Relaxed point defects in Na2BiNbO6 (R3)

Each is one defect in a periodic cell, named by the atoms that it adds and removes. Nearby atoms may have rearranged, and its site needn't be the most stable one. Unless it was free, the lattice is the bulk crystal's, which may come from another functional.

One interstitial Cu atom (Bi7CuNa14Nb7O42, net moment 1 μB), relaxed in r2SCAN with the lattice free:
71
Lattice="5.4892 6.377 5.2295 8.2826 -1.5549 -5.3251 -2.6965 7.9801 -5.2888" pbc="T T T"
O 3.764 6.742 -9.214
O 6.792 7.813 -9.179
O 6.219 4.659 -9.1
Bi 5.574 6.422 -8.264
O 4.574 4.898 -7.036
O 1.974 6.387 -6.964
O 7.214 6.668 -6.864
O 4.543 7.749 -6.885
O 7.735 9.6 -6.917
O 7.065 3.041 -6.723
Na 8.305 4.817 -5.749
Na 5.634 9.555 -5.654
Na 2.917 4.861 -5.356
Na 8.39 11.257 -5.32
Na 8.281 1.627 -4.933
Na 5.617 6.429 -4.891
Na 0.043 6.385 -4.823
O 9.247 3.552 -3.912
O 8.897 6.269 -3.863
O 6.148 1.477 -3.815
O 6.744 4.616 -3.846
O 1.015 8.272 -3.829
O 3.686 3.473 -3.731
O 1.398 4.764 -3.723
O 3.66 6.304 -3.677
O 6.391 8.249 -3.698
O 4.048 9.439 -3.706
O 9.078 9.71 -3.709
O 6.55 11.017 -3.673
Bi 0.04 3.157 -2.965
Bi 5.536 3.242 -2.875
Bi 2.817 7.951 -2.863
Bi 8.251 7.961 -2.871
Bi 5.572 12.72 -2.93
Cu 8.287 11.198 -2.727
Nb 5.546 0.064 -2.463
Nb 8.316 4.775 -2.468
Nb 11.053 9.548 -2.533
Nb 0.036 9.556 -2.445
Nb 2.721 4.764 -2.3
Nb 5.507 9.498 -2.262
O 7.264 3.424 -1.568
O 10.019 4.518 -1.636
O 9.908 8.255 -1.58
O 4.951 1.548 -1.479
O 4.52 4.459 -1.477
O 7.72 6.344 -1.524
O 1.724 9.272 -1.536
O 5.014 11.166 -1.478
O 1.713 3.496 -1.376
O 2.199 6.418 -1.448
O 7.219 9.25 -1.413
O 4.436 8.273 -1.336
Na 11.042 6.416 -0.523
Na 2.804 11.176 -0.535
Na 2.748 1.577 -0.43
Na 5.578 6.27 -0.408
Na 5.494 3.078 0.404
Na 2.717 7.929 0.404
Na 8.314 7.944 0.394
O 3.381 2.962 1.416
O 6.479 4.852 1.45
O 3.997 6.222 1.411
O 3.313 9.963 1.42
O 9.442 6.218 1.484
O 6.252 7.583 1.468
Bi 2.82 4.762 2.259
Nb 5.572 6.394 2.836
O 4.439 4.937 3.624
O 7.284 6.017 3.756
O 4.955 7.82 3.842
